Relaxed structures from a DFT study of the etch step (*N)SiF3 + HF(g) + NH3(g) → *NH + NH3(g) + SiF4(g) (HF breaking the last Si-N back bond, with NH3 as the proton's relay; once the site has reacted with 2 HF) on β-Si3N4(0001) with 6.0 OH and 6.0 NH per nm²

They can include metastable forms, forms that only their symmetry keeps from distorting, and reference structures, such as a clean host or a free molecule. Many lattices were held, and may come from another functional. Learned potentials proposed many of the starting structures, and made any amorphous part.

A slab (4 F, 41 H, 61 N, 8 O and 45 Si atoms), relaxed in r2SCAN+rVV10 with the first 60 atoms held:
159
Lattice="13.1581 0 0 -6.5791 11.3953 0 0 0 27.5" pbc="T T F"
H 10.907 0.976 6
H 6.859 1.361 6
H 1.971 1.461 6
H 4.328 4.775 6
H 0.28 5.159 6
H 8.55 5.26 6
H -2.251 8.573 6
H 6.859 8.958 6
H 1.971 9.058 6
H 4.546 1.866 6.36
H -0.657 2.727 6.36
H 9.269 3.005 6.359
H -2.033 5.664 6.36
H 5.922 6.525 6.36
H 2.689 6.803 6.359
H 4.546 9.463 6.36
H -0.657 10.323 6.36
H -3.89 10.602 6.359
N 8.772 0 7.197
Si 10.487 0.212 7.197
Si 7.731 1.379 7.197
Si 1.52 2.207 7.197
N -0.203 2.392 7.197
N 4.609 2.426 7.197
N 8.752 2.779 7.197
N 2.193 3.798 7.197
Si 3.908 4.011 7.197
Si 1.152 5.177 7.197
Si 8.099 6.006 7.197
N -1.97 6.225 7.197
N 6.376 6.191 7.197
N 2.173 6.577 7.197
N -4.386 7.597 7.197
Si -2.672 7.809 7.197
Si 7.731 8.975 7.197
Si 1.52 9.804 7.197
N -0.203 9.989 7.197
N 4.609 10.023 7.197
N -4.406 10.375 7.197
N 4.386 0 8.649
N 10.985 1.02 8.649
N 1.97 1.372 8.649
N 6.783 1.406 8.649
Si 5.059 1.591 8.649
Si -1.152 2.42 8.649
Si 9.251 3.586 8.649
N -2.193 3.799 8.649
N 4.406 4.818 8.649
N 0.203 5.205 8.649
N 8.549 5.171 8.649
Si -1.52 5.389 8.649
Si 5.427 6.218 8.649
Si 2.672 7.384 8.649
N 4.386 7.597 8.649
N -2.173 8.617 8.649
N 1.97 8.969 8.649
N 6.782 9.003 8.649
Si 5.059 9.188 8.649
Si -1.152 10.017 8.649
Si -3.908 11.183 8.649
N 8.764 0.009 10.106
Si 10.478 0.19 10.075
Si 7.738 1.403 10.094
Si 1.514 2.213 10.086
N -0.222 2.384 10.112
N 4.626 2.419 10.093
N 8.769 2.799 10.104
N 2.197 3.801 10.145
Si 3.917 4 10.103
Si 1.157 5.185 10.114
Si 8.08 6.005 10.1
N -1.949 6.204 10.106
N 6.353 6.187 10.102
N 2.17 6.598 10.104
N 8.774 7.588 10.113
Si -2.663 7.791 10.099
Si 7.742 8.976 10.098
Si 1.503 9.813 10.097
N -0.219 9.99 10.1
N 4.618 10.013 10.095
N -4.387 10.371 10.092
N 2.041 1.343 11.444
N 10.951 1 11.533
N 6.792 1.448 11.542
Si 5.069 1.581 11.549
Si -1.2 2.389 11.547
N -2.175 8.599 11.543
N 1.96 9.01 11.548
N 6.805 9.018 11.549
Si 9.243 3.621 11.568
N 4.398 4.8 11.563
N 0.228 5.152 11.582
N 8.522 5.182 11.552
Si -1.493 5.387 11.58
Si 5.407 6.214 11.567
Si 2.659 7.433 11.556
N 4.384 7.608 11.644
Si 5.09 9.185 11.558
Si -1.153 9.984 11.567
Si -3.881 11.167 11.55
N -2.181 3.788 11.671
N -2.165 11.38 11.669
H 2.289 1.985 12.195
H 0.318 1.216 12.767
Si 10.399 0.183 12.93
N 4.517 2.433 12.945
N -2.037 6.26 12.926
N 2.127 6.599 12.929
N 4.553 10.065 12.929
Si 7.71 1.387 13.004
N -0.192 2.078 12.997
H 0.582 2.759 13.027
N 8.742 2.753 12.966
Si 3.901 4.045 13.044
Si 8.125 6.038 13.021
N 6.415 6.235 12.961
Si -2.698 7.824 13.017
Si 7.73 8.991 13.03
Si 1.538 9.788 13.046
N -0.17 9.989 12.989
N -4.432 10.373 12.956
N 8.728 0.016 13.123
Si 1.146 5.242 13.065
N -4.395 7.622 13.134
N 2.196 3.876 13.296
H 4.066 1.797 13.599
H 6.086 6.919 13.643
H -0.468 10.735 13.62
H 9.482 2.763 13.665
H 4.319 9.461 13.713
H -2.135 5.698 13.766
H 2.622 6.874 13.771
H -3.819 10.475 13.76
H -1.289 9.012 14.129
H 6 1.987 14.227
H 2.025 3.466 14.219
H 5.382 5.135 14.237
O 10.851 1.1 14.282
O 6.734 1.353 14.314
H 8.371 4.286 14.322
O -2.186 8.669 14.319
O 6.768 8.955 14.345
O 4.475 4.809 14.362
O 8.595 5.226 14.354
O 0.233 5.352 14.403
O 2.103 9.032 14.351
H 6.472 9.834 14.63
H -0.298 4.593 14.705
F -0.02 0.336 14.796
F -1.446 3.348 14.765
Si -0.664 1.862 14.92
H 1.429 8.58 14.995
H 10.351 0.887 15.086
F 0.758 2.551 15.357
H 0.271 6.909 15.574
N 0.423 7.835 15.978
H -0.496 8.251 16.102
F 11.868 1.606 16.401
H 0.824 7.708 16.901

A slab (4 F, 41 H, 61 N, 8 O and 45 Si atoms), relaxed in r2SCAN+rVV10 with the first 60 atoms held:
159
Lattice="13.1581 0 0 -6.5791 11.3953 0 0 0 27.5" pbc="T T F"
H 10.907 0.976 6
H 6.859 1.361 6
H 1.971 1.461 6
H 4.328 4.775 6
H 0.28 5.159 6
H 8.55 5.26 6
H -2.251 8.573 6
H 6.859 8.958 6
H 1.971 9.058 6
H 4.546 1.866 6.36
H -0.657 2.727 6.36
H 9.269 3.005 6.359
H -2.033 5.664 6.36
H 5.922 6.525 6.36
H 2.689 6.803 6.359
H 4.546 9.463 6.36
H -0.657 10.323 6.36
H -3.89 10.602 6.359
N 8.772 0 7.197
Si 10.487 0.212 7.197
Si 7.731 1.379 7.197
Si 1.52 2.207 7.197
N -0.203 2.392 7.197
N 4.609 2.426 7.197
N 8.752 2.779 7.197
N 2.193 3.798 7.197
Si 3.908 4.011 7.197
Si 1.152 5.177 7.197
Si 8.099 6.006 7.197
N -1.97 6.225 7.197
N 6.376 6.191 7.197
N 2.173 6.577 7.197
N -4.386 7.597 7.197
Si -2.672 7.809 7.197
Si 7.731 8.975 7.197
Si 1.52 9.804 7.197
N -0.203 9.989 7.197
N 4.609 10.023 7.197
N -4.406 10.375 7.197
N 4.386 0 8.649
N 10.985 1.02 8.649
N 1.97 1.372 8.649
N 6.783 1.406 8.649
Si 5.059 1.591 8.649
Si -1.152 2.42 8.649
Si 9.251 3.586 8.649
N -2.193 3.799 8.649
N 4.406 4.818 8.649
N 0.203 5.205 8.649
N 8.549 5.171 8.649
Si -1.52 5.389 8.649
Si 5.427 6.218 8.649
Si 2.672 7.384 8.649
N 4.386 7.597 8.649
N -2.173 8.617 8.649
N 1.97 8.969 8.649
N 6.782 9.003 8.649
Si 5.059 9.188 8.649
Si -1.152 10.017 8.649
Si -3.908 11.183 8.649
N 8.77 0.009 10.112
Si 10.488 0.201 10.094
Si 7.741 1.399 10.093
Si 1.51 2.216 10.084
N -0.216 2.391 10.098
N 4.628 2.416 10.095
N 8.769 2.797 10.103
N 2.203 3.8 10.141
Si 3.922 4.001 10.11
Si 1.161 5.182 10.106
Si 8.082 6.004 10.1
N -1.959 6.206 10.103
N 6.356 6.195 10.1
N 2.176 6.593 10.103
N 8.772 7.589 10.119
Si -2.666 7.793 10.097
Si 7.738 8.976 10.096
Si 1.511 9.813 10.097
N -0.215 9.991 10.098
N 4.614 10.01 10.1
N -4.386 10.364 10.089
N 2.032 1.328 11.434
N 6.794 1.44 11.543
Si 5.072 1.578 11.549
N -2.18 8.607 11.541
N 6.797 9.023 11.548
Si -3.886 11.16 11.545
N 10.98 1.003 11.55
Si -1.148 2.404 11.563
Si 9.258 3.615 11.563
N 4.429 4.793 11.569
N 0.222 5.167 11.556
N 8.532 5.179 11.552
Si -1.493 5.385 11.571
Si 5.415 6.216 11.567
Si 2.645 7.412 11.569
N 1.962 8.999 11.55
Si 5.076 9.183 11.562
Si -1.151 9.988 11.562
N -2.178 3.79 11.674
N 4.375 7.601 11.665
N -2.169 11.378 11.675
H 2.332 1.962 12.163
N 4.517 2.424 12.947
N -1.993 6.281 12.928
N 2.091 6.564 12.941
Si 10.446 0.218 12.987
H 0.342 1.418 12.983
Si 7.725 1.374 12.997
N -0.15 2.311 12.972
N 8.752 2.747 12.968
Si 1.13 5.17 13.03
Si 8.141 6.03 13.021
N 6.433 6.247 12.954
Si -2.683 7.827 13.015
Si 7.733 8.973 13.017
Si 1.544 9.8 13.033
N -0.167 9.995 12.989
N 4.561 10.049 12.97
N -4.436 10.367 12.964
N 8.752 0.011 13.115
Si 3.937 4.046 13.062
N -4.379 7.618 13.155
N 2.256 3.922 13.319
H 1.806 3.029 13.464
H 4.08 1.789 13.61
H 9.526 2.672 13.625
H 6.124 6.958 13.619
H 4.108 9.418 13.634
H -0.455 10.758 13.605
H -3.748 10.39 13.713
H -0.746 2.344 13.795
H -1.974 5.743 13.787
H 2.626 6.79 13.773
H -1.288 9.058 14.092
H 6.013 1.982 14.213
H 8.413 4.24 14.224
H 5.441 5.185 14.166
O 10.909 1.088 14.328
O 6.742 1.343 14.309
O 0.112 5.149 14.342
O 8.593 5.188 14.342
O -2.172 8.689 14.312
O 6.751 8.92 14.325
O 2.107 9.034 14.344
H 6.046 9.585 14.262
O 4.555 4.822 14.354
H 0.336 4.416 14.926
H 1.436 8.528 14.925
H 10.395 0.835 15.103
F 2.432 1.278 15.06
H 0.224 6.81 15.47
F 0.294 0.129 15.877
N 0.356 7.735 15.882
H -0.569 8.152 15.938
Si 1.307 1.277 16.15
F 0.552 2.651 16.101
H 0.694 7.613 16.831
F 1.961 1.102 17.552

A slab (4 F, 41 H, 61 N, 8 O and 45 Si atoms), relaxed in r2SCAN+rVV10 with the first 60 atoms held:
159
Lattice="13.1581 0 0 -6.5791 11.3953 0 0 0 27.5" pbc="T T F"
H 10.907 0.976 6
H 6.859 1.361 6
H 1.971 1.461 6
H 4.328 4.775 6
H 0.28 5.159 6
H 8.55 5.26 6
H -2.251 8.573 6
H 6.859 8.958 6
H 1.971 9.058 6
H 4.546 1.866 6.36
H -0.657 2.727 6.36
H 9.269 3.005 6.359
H -2.033 5.664 6.36
H 5.922 6.525 6.36
H 2.689 6.803 6.359
H 4.546 9.463 6.36
H -0.657 10.323 6.36
H -3.89 10.602 6.359
N 8.772 0 7.197
Si 10.487 0.212 7.197
Si 7.731 1.379 7.197
Si 1.52 2.207 7.197
N -0.203 2.392 7.197
N 4.609 2.426 7.197
N 8.752 2.779 7.197
N 2.193 3.798 7.197
Si 3.908 4.011 7.197
Si 1.152 5.177 7.197
Si 8.099 6.006 7.197
N -1.97 6.225 7.197
N 6.376 6.191 7.197
N 2.173 6.577 7.197
N -4.386 7.597 7.197
Si -2.672 7.809 7.197
Si 7.731 8.975 7.197
Si 1.52 9.804 7.197
N -0.203 9.989 7.197
N 4.609 10.023 7.197
N -4.406 10.375 7.197
N 4.386 0 8.649
N 10.985 1.02 8.649
N 1.97 1.372 8.649
N 6.783 1.406 8.649
Si 5.059 1.591 8.649
Si -1.152 2.42 8.649
Si 9.251 3.586 8.649
N -2.193 3.799 8.649
N 4.406 4.818 8.649
N 0.203 5.205 8.649
N 8.549 5.171 8.649
Si -1.52 5.389 8.649
Si 5.427 6.218 8.649
Si 2.672 7.384 8.649
N 4.386 7.597 8.649
N -2.173 8.617 8.649
N 1.97 8.969 8.649
N 6.782 9.003 8.649
Si 5.059 9.188 8.649
Si -1.152 10.017 8.649
Si -3.908 11.183 8.649
N 8.772 0.003 10.104
Si 10.491 0.203 10.099
Si 7.738 1.387 10.093
Si 1.502 2.211 10.099
N -0.222 2.4 10.095
N 4.628 2.422 10.091
N 8.761 2.791 10.096
Si 3.916 4.001 10.112
Si 1.162 5.191 10.112
Si 8.083 6.005 10.093
N -1.946 6.203 10.109
N 6.355 6.191 10.099
N 2.186 6.593 10.097
N -4.382 7.588 10.123
Si -2.659 7.788 10.101
Si 7.745 8.982 10.097
Si 1.506 9.813 10.088
N -0.216 9.982 10.095
N 4.623 10.015 10.1
N -4.381 10.369 10.094
N 2.196 3.802 10.174
N 2.018 1.336 11.456
N 6.791 1.413 11.538
Si 5.066 1.569 11.54
Si 9.253 3.602 11.549
N 8.52 5.171 11.544
Si 2.668 7.424 11.546
N 1.951 8.987 11.536
N 10.976 1.005 11.551
Si -1.154 2.401 11.569
N 4.389 4.821 11.576
N 0.246 5.213 11.584
Si -1.485 5.373 11.576
Si 5.403 6.23 11.552
N -2.154 8.576 11.555
N 6.812 9.021 11.554
Si 5.094 9.21 11.569
Si -1.151 9.982 11.562
Si -3.887 11.176 11.557
N -2.168 11.366 11.648
N -2.19 3.796 11.66
N 4.388 7.624 11.656
H 2.202 1.946 12.249
N -0.165 2.439 12.946
N 4.517 2.431 12.889
N 2.181 6.565 12.944
Si 10.465 0.244 13.023
Si 7.708 1.358 12.993
N 8.74 2.748 12.968
Si 8.12 6.037 12.991
N -2.023 6.232 12.973
N 6.417 6.269 12.951
Si -2.681 7.822 13.028
Si 7.747 8.985 13.025
Si 1.545 9.819 13.001
N -0.16 9.989 12.973
N 4.591 10.074 12.977
N -4.417 10.364 12.97
N 8.765 0.006 13.1
H 0.398 1.615 13.115
Si 3.996 4.027 13.075
Si 1.161 5.185 13.069
N -4.381 7.606 13.16
H 9.536 2.603 13.592
N 2.316 3.982 13.593
H -2.479 5.603 13.634
H 2.946 6.509 13.614
H 6.135 7.028 13.577
H 4.144 9.447 13.649
H -0.47 10.714 13.622
H 4.612 1.914 13.757
H -0.665 2.654 13.8
H -3.774 10.45 13.753
H 8.515 4.163 13.993
H 5.553 5.217 14.024
H -0.604 5.817 14.222
H -1.288 8.98 14.241
O 10.876 1.128 14.337
O 6.694 1.298 14.283
O 4.74 4.754 14.344
O 8.568 5.115 14.277
H 1.864 8.071 14.285
O -2.2 8.657 14.341
O 6.763 8.909 14.331
O 2.088 9.015 14.318
H 6.077 9.596 14.301
O 0.175 5.25 14.365
H 10.183 1.205 15.027
H 7.291 1.25 15.07
Si 2.129 3.455 15.199
F 3.297 2.42 15.513
F 0.811 2.667 15.539
H 6.307 3.552 15.835
F 8.66 1.801 15.874
H 7.629 4.531 15.916
H 7.924 2.788 16.156
N 7.192 3.699 16.325
F 2.281 4.586 16.283
H 6.999 3.855 17.309

A slab (4 F, 41 H, 61 N, 8 O and 45 Si atoms), relaxed in r2SCAN+rVV10 with the first 60 atoms held:
159
Lattice="13.1581 0 0 -6.5791 11.3953 0 0 0 27.5" pbc="T T F"
H 10.907 0.976 6
H 6.859 1.361 6
H 1.971 1.461 6
H 4.328 4.775 6
H 0.28 5.159 6
H 8.55 5.26 6
H -2.251 8.573 6
H 6.859 8.958 6
H 1.971 9.058 6
H 4.546 1.866 6.36
H -0.657 2.727 6.36
H 9.269 3.005 6.359
H -2.033 5.664 6.36
H 5.922 6.525 6.36
H 2.689 6.803 6.359
H 4.546 9.463 6.36
H -0.657 10.323 6.36
H -3.89 10.602 6.359
N 8.772 0 7.197
Si 10.487 0.212 7.197
Si 7.731 1.379 7.197
Si 1.52 2.207 7.197
N -0.203 2.392 7.197
N 4.609 2.426 7.197
N 8.752 2.779 7.197
N 2.193 3.798 7.197
Si 3.908 4.011 7.197
Si 1.152 5.177 7.197
Si 8.099 6.006 7.197
N -1.97 6.225 7.197
N 6.376 6.191 7.197
N 2.173 6.577 7.197
N -4.386 7.597 7.197
Si -2.672 7.809 7.197
Si 7.731 8.975 7.197
Si 1.52 9.804 7.197
N -0.203 9.989 7.197
N 4.609 10.023 7.197
N -4.406 10.375 7.197
N 4.386 0 8.649
N 10.985 1.02 8.649
N 1.97 1.372 8.649
N 6.783 1.406 8.649
Si 5.059 1.591 8.649
Si -1.152 2.42 8.649
Si 9.251 3.586 8.649
N -2.193 3.799 8.649
N 4.406 4.818 8.649
N 0.203 5.205 8.649
N 8.549 5.171 8.649
Si -1.52 5.389 8.649
Si 5.427 6.218 8.649
Si 2.672 7.384 8.649
N 4.386 7.597 8.649
N -2.173 8.617 8.649
N 1.97 8.969 8.649
N 6.782 9.003 8.649
Si 5.059 9.188 8.649
Si -1.152 10.017 8.649
Si -3.908 11.183 8.649
N 8.775 0 10.106
Si 10.491 0.2 10.095
Si 7.739 1.386 10.096
Si 1.498 2.21 10.099
N -0.224 2.404 10.096
N 4.632 2.422 10.095
N 8.756 2.794 10.1
Si 3.913 3.997 10.103
Si 1.159 5.19 10.108
Si 8.091 6.006 10.101
N -1.95 6.206 10.106
N 6.359 6.188 10.1
N 2.184 6.591 10.095
N -4.381 7.592 10.114
Si -2.659 7.793 10.099
Si 7.746 8.983 10.094
Si 1.505 9.812 10.09
N -0.217 9.984 10.097
N 4.619 10.01 10.097
N -4.382 10.372 10.096
N 2.194 3.801 10.174
N 10.987 0.999 11.545
N 2.01 1.337 11.459
N 6.796 1.38 11.54
Si 5.079 1.574 11.548
Si 2.67 7.419 11.542
N 1.947 8.98 11.538
N 6.808 9.019 11.547
Si -1.164 2.41 11.564
Si 9.236 3.602 11.567
N 4.377 4.826 11.561
N 0.233 5.216 11.576
N 8.533 5.184 11.555
Si -1.501 5.375 11.572
Si 5.412 6.223 11.552
N -2.151 8.582 11.552
Si 5.092 9.201 11.56
Si -1.153 9.99 11.565
Si -3.89 11.178 11.56
N 10.959 3.799 11.656
N 4.391 7.614 11.658
N -2.172 11.375 11.661
H 2.171 1.945 12.258
N -0.18 2.448 12.947
N 4.533 2.459 12.897
N 8.716 2.725 12.936
N 2.179 6.557 12.941
Si 10.462 0.236 13.001
Si 7.715 1.353 13.009
Si 3.958 4.037 13.044
Si 8.131 6.017 13.024
N -2.02 6.234 12.977
N 6.417 6.236 12.968
Si -2.688 7.823 13.02
Si 7.746 8.979 13.015
Si 1.543 9.809 13.007
N -0.16 9.994 12.978
N 4.579 10.058 12.966
N -4.426 10.367 12.972
H 0.356 1.609 13.133
Si 1.138 5.192 13.055
N -4.383 7.609 13.122
N 2.191 11.384 13.122
N 2.282 3.968 13.569
H -2.499 5.609 13.629
H 2.955 6.478 13.596
H 6.15 7.018 13.573
H 4.106 9.428 13.617
H -0.48 10.695 13.647
H 9.297 2.9 13.748
H -3.77 10.43 13.746
H 4.631 1.938 13.762
H -0.692 2.681 13.788
H 5.502 5.259 13.978
H -0.628 5.799 14.213
H 1.87 8.036 14.241
H -1.294 8.972 14.241
H 6.04 9.565 14.235
O 10.948 1.086 14.327
O 6.733 1.312 14.31
O 4.635 4.869 14.296
O 8.653 5.242 14.349
O -2.211 8.661 14.336
O 6.746 8.899 14.313
O 2.078 8.983 14.318
O 0.168 5.256 14.363
H 8.149 4.507 14.772
H 6.874 2.089 14.909
H 10.404 0.91 15.101
Si 2.094 3.474 15.174
F 3.281 2.466 15.532
F 0.789 2.695 15.572
F 7.356 3.407 15.699
H 4.895 4.681 16.071
F 2.292 4.619 16.253
H 6.421 3.922 16.385
N 5.494 4.431 16.876
H 5.748 5.269 17.387
H 4.984 3.803 17.488

A slab (4 F, 41 H, 61 N, 8 O and 45 Si atoms), relaxed in r2SCAN+rVV10 with the first 60 atoms held:
159
Lattice="13.1581 0 0 -6.5791 11.3953 0 0 0 27.5" pbc="T T F"
H 10.907 0.976 6
H 6.859 1.361 6
H 1.971 1.461 6
H 4.328 4.775 6
H 0.28 5.159 6
H 8.55 5.26 6
H -2.251 8.573 6
H 6.859 8.958 6
H 1.971 9.058 6
H 4.546 1.866 6.36
H -0.657 2.727 6.36
H 9.269 3.005 6.359
H -2.033 5.664 6.36
H 5.922 6.525 6.36
H 2.689 6.803 6.359
H 4.546 9.463 6.36
H -0.657 10.323 6.36
H -3.89 10.602 6.359
N 8.772 0 7.197
Si 10.487 0.212 7.197
Si 7.731 1.379 7.197
Si 1.52 2.207 7.197
N -0.203 2.392 7.197
N 4.609 2.426 7.197
N 8.752 2.779 7.197
N 2.193 3.798 7.197
Si 3.908 4.011 7.197
Si 1.152 5.177 7.197
Si 8.099 6.006 7.197
N -1.97 6.225 7.197
N 6.376 6.191 7.197
N 2.173 6.577 7.197
N -4.386 7.597 7.197
Si -2.672 7.809 7.197
Si 7.731 8.975 7.197
Si 1.52 9.804 7.197
N -0.203 9.989 7.197
N 4.609 10.023 7.197
N -4.406 10.375 7.197
N 4.386 0 8.649
N 10.985 1.02 8.649
N 1.97 1.372 8.649
N 6.783 1.406 8.649
Si 5.059 1.591 8.649
Si -1.152 2.42 8.649
Si 9.251 3.586 8.649
N -2.193 3.799 8.649
N 4.406 4.818 8.649
N 0.203 5.205 8.649
N 8.549 5.171 8.649
Si -1.52 5.389 8.649
Si 5.427 6.218 8.649
Si 2.672 7.384 8.649
N 4.386 7.597 8.649
N -2.173 8.617 8.649
N 1.97 8.969 8.649
N 6.782 9.003 8.649
Si 5.059 9.188 8.649
Si -1.152 10.017 8.649
Si -3.908 11.183 8.649
N 8.765 0.004 10.103
Si 10.485 0.201 10.095
Si 7.74 1.396 10.095
Si 1.495 2.21 10.097
N -0.227 2.404 10.095
N 4.624 2.418 10.09
N 8.764 2.796 10.101
Si 3.915 3.997 10.109
Si 1.163 5.191 10.109
Si 8.085 6.002 10.097
N -1.944 6.207 10.109
N 6.356 6.186 10.101
N 2.188 6.591 10.098
N -4.381 7.587 10.117
Si -2.66 7.79 10.098
Si 7.745 8.978 10.096
Si 1.506 9.812 10.092
N -0.218 9.99 10.095
N 4.619 10.013 10.098
N -4.375 10.364 10.09
N 2.195 3.801 10.174
N 10.956 1.01 11.54
N 1.993 1.324 11.455
N 6.791 1.441 11.542
Si 5.069 1.572 11.538
N 8.527 5.175 11.549
Si 2.675 7.425 11.547
N -2.151 8.584 11.55
N 1.945 8.982 11.539
Si -1.169 2.395 11.563
Si 9.252 3.604 11.566
N 4.401 4.805 11.576
N 0.243 5.21 11.581
Si -1.488 5.378 11.576
Si 5.414 6.224 11.562
N 6.812 9.021 11.553
Si 5.091 9.209 11.57
Si -1.148 9.989 11.563
Si -3.897 11.173 11.553
N -2.187 3.802 11.664
N 4.394 7.615 11.653
N -2.175 11.374 11.663
H 1.999 1.909 12.285
N -0.175 2.417 12.944
N 4.505 2.424 12.92
N 2.191 6.553 12.941
N 4.578 10.082 12.946
Si 10.456 0.236 13.019
Si 7.72 1.367 13.007
N 8.752 2.742 12.977
Si 8.128 6.034 13.004
N -2.003 6.243 12.984
N 6.427 6.25 12.957
Si -2.682 7.824 13.015
Si 7.739 8.981 13.024
Si 1.551 9.816 13.012
N -0.161 9.993 12.977
N -4.405 10.363 12.981
N 8.749 0.009 13.108
Si 3.966 4.039 13.067
Si 1.157 5.191 13.056
N -4.373 7.61 13.128
H 0.222 1.526 13.22
H 4.057 1.794 13.576
H 9.522 2.641 13.642
N 2.284 3.954 13.575
H -2.497 5.62 13.627
H 2.95 6.506 13.619
H 6.114 6.958 13.624
H -3.639 10.299 13.648
H -0.45 10.739 13.613
H 4.352 9.48 13.733
H -0.65 2.8 13.753
H 6.001 1.976 14.234
H 8.465 4.244 14.218
H 5.517 5.144 14.173
H -0.612 5.791 14.226
H -1.312 9.028 14.215
O 10.845 1.105 14.338
O 6.721 1.328 14.305
O 8.635 5.199 14.314
H 1.844 8.065 14.299
O -2.226 8.701 14.325
O 2.067 9.007 14.333
O 4.62 4.805 14.352
O 0.178 5.234 14.36
O 6.801 8.893 14.352
H 6.421 9.746 14.66
H 11.637 0.801 14.828
Si 2.064 3.45 15.177
F 6.32 11.255 15.387
F 3.152 2.302 15.476
F 0.725 2.705 15.548
H -5.787 11.196 15.852
H 2.565 0.4 16.041
H -4.242 10.152 16.028
F 2.296 4.535 16.287
N -4.63 11.041 16.338
H -4.658 11.038 17.353

A slab (4 F, 41 H, 61 N, 8 O and 45 Si atoms), relaxed in r2SCAN+rVV10 with the first 60 atoms held:
159
Lattice="13.1581 0 0 -6.5791 11.3953 0 0 0 27.5" pbc="T T F"
H 10.907 0.976 6
H 6.859 1.361 6
H 1.971 1.461 6
H 4.328 4.775 6
H 0.28 5.159 6
H 8.55 5.26 6
H -2.251 8.573 6
H 6.859 8.958 6
H 1.971 9.058 6
H 4.546 1.866 6.36
H -0.657 2.727 6.36
H 9.269 3.005 6.359
H -2.033 5.664 6.36
H 5.922 6.525 6.36
H 2.689 6.803 6.359
H 4.546 9.463 6.36
H -0.657 10.323 6.36
H -3.89 10.602 6.359
N 8.772 0 7.197
Si 10.487 0.212 7.197
Si 7.731 1.379 7.197
Si 1.52 2.207 7.197
N -0.203 2.392 7.197
N 4.609 2.426 7.197
N 8.752 2.779 7.197
N 2.193 3.798 7.197
Si 3.908 4.011 7.197
Si 1.152 5.177 7.197
Si 8.099 6.006 7.197
N -1.97 6.225 7.197
N 6.376 6.191 7.197
N 2.173 6.577 7.197
N -4.386 7.597 7.197
Si -2.672 7.809 7.197
Si 7.731 8.975 7.197
Si 1.52 9.804 7.197
N -0.203 9.989 7.197
N 4.609 10.023 7.197
N -4.406 10.375 7.197
N 4.386 0 8.649
N 10.985 1.02 8.649
N 1.97 1.372 8.649
N 6.783 1.406 8.649
Si 5.059 1.591 8.649
Si -1.152 2.42 8.649
Si 9.251 3.586 8.649
N -2.193 3.799 8.649
N 4.406 4.818 8.649
N 0.203 5.205 8.649
N 8.549 5.171 8.649
Si -1.52 5.389 8.649
Si 5.427 6.218 8.649
Si 2.672 7.384 8.649
N 4.386 7.597 8.649
N -2.173 8.617 8.649
N 1.97 8.969 8.649
N 6.782 9.003 8.649
Si 5.059 9.188 8.649
Si -1.152 10.017 8.649
Si -3.908 11.183 8.649
N 8.772 -0.001 10.11
Si 10.489 0.202 10.095
Si 7.736 1.386 10.098
Si 1.502 2.212 10.095
N -0.223 2.405 10.099
N 4.629 2.424 10.099
N 8.759 2.791 10.1
Si 3.911 4 10.101
Si 1.158 5.19 10.113
Si 8.093 6.004 10.101
N -1.948 6.205 10.106
N 6.361 6.187 10.096
N 2.183 6.592 10.094
N -4.379 7.589 10.113
Si -2.658 7.792 10.1
Si 7.748 8.979 10.091
Si 1.503 9.81 10.092
N -0.219 9.984 10.098
N 4.619 10.013 10.095
N -4.38 10.368 10.092
N 2.193 3.802 10.165
N 2.016 1.337 11.447
N 10.985 0.999 11.548
N 6.792 1.382 11.545
Si 5.413 6.226 11.544
Si 2.676 7.417 11.54
N 1.946 8.976 11.539
N 6.806 9.007 11.54
Si 5.071 1.582 11.558
Si -1.16 2.407 11.567
Si 9.242 3.598 11.566
N 4.373 4.834 11.554
N 0.237 5.213 11.586
N 8.533 5.177 11.553
Si -1.496 5.376 11.574
N 4.395 7.618 11.649
N -2.156 8.585 11.552
Si 5.094 9.202 11.555
Si -1.157 9.993 11.566
Si -3.891 11.175 11.557
N -2.191 3.797 11.663
N -2.174 11.38 11.661
H 2.157 1.932 12.255
N 4.556 2.48 12.923
N 8.725 2.718 12.935
N 2.212 6.547 12.939
N -4.434 10.347 12.948
Si 10.456 0.23 12.999
Si 7.716 1.352 13.007
N -0.183 2.377 12.978
Si 3.952 4.056 13.042
Si 8.131 6.007 13.024
N -2.029 6.238 12.969
N 6.416 6.236 12.962
Si -2.696 7.827 13.02
Si 7.743 8.967 13.007
Si 1.538 9.803 13.008
N -0.164 9.991 12.978
N 4.58 10.057 12.963
H 0.272 1.475 13.097
Si 1.142 5.212 13.076
N 8.769 7.599 13.122
N 2.186 11.379 13.124
N 2.263 3.944 13.52
H -2.488 5.614 13.634
H 2.989 6.475 13.593
H 6.159 7.028 13.559
H 4.11 9.426 13.614
H 9.302 2.897 13.749
H -0.488 10.682 13.655
H 4.87 2.029 13.78
H -0.764 2.526 13.798
H -3.872 10.523 13.774
H 5.477 5.308 13.946
H -0.627 5.902 14.142
H 1.873 8.029 14.239
H 6.041 9.563 14.233
O 10.937 1.071 14.336
O 6.732 1.331 14.312
O 4.619 4.909 14.283
O -2.218 8.65 14.343
O 6.745 8.895 14.309
H -1.299 8.953 14.26
O 2.074 8.978 14.318
O 8.648 5.234 14.351
O 0.163 5.368 14.359
F 2.115 1.372 14.486
Si 1.975 2.912 14.826
H 8.173 4.478 14.769
H 6.946 2.075 14.939
H 10.365 0.921 15.096
F 0.653 3.054 15.657
F 7.452 3.346 15.722
F 3.136 3.113 15.908
H 4.96 4.641 15.993
H 6.479 3.904 16.376
N 5.556 4.428 16.816
H 5.814 5.285 17.292
H 5.04 3.825 17.448
